Relaxed crystal structures

Tl3AsSe3 (R3m), relaxed in r2SCAN+rVV10:
{"group": "R3m", "cell": {"a": 10.412, "c": 6.652}, "sites": [["Tl", "9b", 0.1362, 0.8638, 0.44], ["As", "3a", 0, 0, 0.8024], ["Se", "9b", 0.1239, 0.8761, -0.0769]]}

PdAsSe (Pbcn), relaxed in r2SCAN+rVV10:
{"group": "Pbcn", "cell": {"a": 14.004, "b": 5.994, "c": 6.059}, "sites": [["Pd", "8d", 0.113, 0.2476, 0.1631], ["As", "8d", 0.4152, 0.1216, 0.2931], ["Se", "8d", 0.3402, 0.3724, 0.0358]]}

Pd3As2Se4 (C2/c), relaxed in r2SCAN+rVV10:
{"group": "C2/c", "cell": {"a": 23.088, "b": 5.924, "c": 6.011, "beta": 110.29}, "sites": [["Pd", "8f", 0.0747, 0.2471, 0.266], ["Pd", "4c", 0.25, 0.25, 0], ["As", "8f", 0.0547, 0.3767, 0.8686], ["Se", "8f", 0.1064, 0.1305, 0.6822], ["Se", "8f", 0.2193, 0.3662, 0.3388]]}

Pd3As2Se8 (P-3m1), relaxed in r2SCAN+rVV10:
{"group": "P-3m1", "cell": {"a": 7.216, "c": 7.644}, "sites": [["Pd", "3e", 0.5, 0, 0], ["As", "2d", "1/3", "2/3", 0.353], ["Se", "2d", "1/3", "2/3", 0.6402], ["Se", "6i", 0.1724, 0.8276, 0.1788]]}

Pd5As2Se8 (C2/c), relaxed in r2SCAN+rVV10:
{"group": "C2/c", "cell": {"a": 37.753, "b": 5.868, "c": 5.97, "beta": 102.05}, "sites": [["Pd", "8f", 0.0443, 0.2464, 0.2281], ["Pd", "8f", 0.1485, 0.2499, 0.8643], ["Pd", "4d", 0.25, 0.25, 0.5], ["As", "8f", 0.032, 0.3755, 0.8404], ["Se", "8f", 0.0637, 0.1325, 0.6282], ["Se", "8f", 0.1297, 0.3651, 0.2194], ["Se", "8f", 0.1669, 0.1362, 0.5078], ["Se", "8f", 0.2313, 0.364, 0.0947]]}

Rh7As5Se11 (R3), relaxed in r2SCAN:
{"group": "R3", "cell": {"a": 8.467, "c": 20.678}, "sites": [["Rh", "3a", 0, 0, 0.5], ["Rh", "9b", 0.8268, 0.6629, 0.1651], ["Rh", "9b", 0.4953, -0.0039, -0.0029], ["Se", "9b", 0.7501, 0.0057, 0.9352], ["Se", "9b", 0.248, 0.9913, 0.0619], ["Se", "9b", 0.7585, 0.0157, 0.4343], ["As", "9b", 0.2406, 0.9838, 0.5631], ["Se", "3a", 0, 0, 0.1898], ["As", "3a", 0, 0, 0.3066], ["Se", "3a", 0, 0, 0.6908], ["As", "3a", 0, 0, 0.8095]]}

LaAsSe (Pnma), relaxed in r2SCAN:
{"group": "Pnma", "cell": {"a": 18.218, "b": 4.056, "c": 4.197}, "sites": [["La", "4c", 0.1414, 0.25, 0.7284], ["As", "4c", 0.0033, 0.25, 0.1893], ["Se", "4c", 0.3143, 0.25, 0.7313]]}

In4Te2Se (Pnnm), relaxed in r2SCAN+rVV10:
{"group": "Pnnm", "cell": {"a": 15.569, "b": 12.584, "c": 4.349}, "sites": [["In", "4g", 0.7152, 0.3437, 0], ["In", "4g", 0.8084, 0.5362, 0], ["In", "4g", 0.9632, 0.6456, 0], ["In", "4g", 0.4197, 0.3917, 0], ["Te", "4g", 0.907, 0.8645, 0], ["Se", "4g", 0.7707, 0.1443, 0], ["Te", "4g", 0.4196, 0.1431, 0]]}

In4Te2Se (Pnnm), relaxed in r2SCAN+rVV10:
{"group": "Pnnm", "cell": {"a": 15.636, "b": 12.729, "c": 4.319}, "sites": [["In", "4g", 0.7172, 0.3403, 0], ["In", "4g", 0.824, 0.5164, 0], ["In", "4g", 0.9696, 0.6441, 0], ["In", "4g", 0.4284, 0.3884, 0], ["Te", "4g", 0.9042, 0.8582, 0], ["Te", "4g", 0.7717, 0.1299, 0], ["Se", "4g", 0.4284, 0.1537, 0]]}

In4TeSe2 (Pnnm), relaxed in r2SCAN+rVV10:
{"group": "Pnnm", "cell": {"a": 15.502, "b": 12.472, "c": 4.226}, "sites": [["In", "4g", 0.7083, 0.3428, 0], ["In", "4g", 0.8047, 0.5334, 0], ["In", "4g", 0.9581, 0.6454, 0], ["In", "4g", 0.4259, 0.398, 0], ["Se", "4g", 0.9021, 0.851, 0], ["Se", "4g", 0.774, 0.1453, 0], ["Te", "4g", 0.422, 0.149, 0]]}

In4TeSe2 (Pnnm), relaxed in r2SCAN+rVV10:
{"group": "Pnnm", "cell": {"a": 15.418, "b": 12.675, "c": 4.207}, "sites": [["In", "4g", 0.7087, 0.3396, 0], ["In", "4g", 0.8181, 0.5151, 0], ["In", "4g", 0.965, 0.6428, 0], ["In", "4g", 0.4363, 0.3924, 0], ["Se", "4g", 0.9025, 0.844, 0], ["Te", "4g", 0.7766, 0.133, 0], ["Se", "4g", 0.4301, 0.158, 0]]}
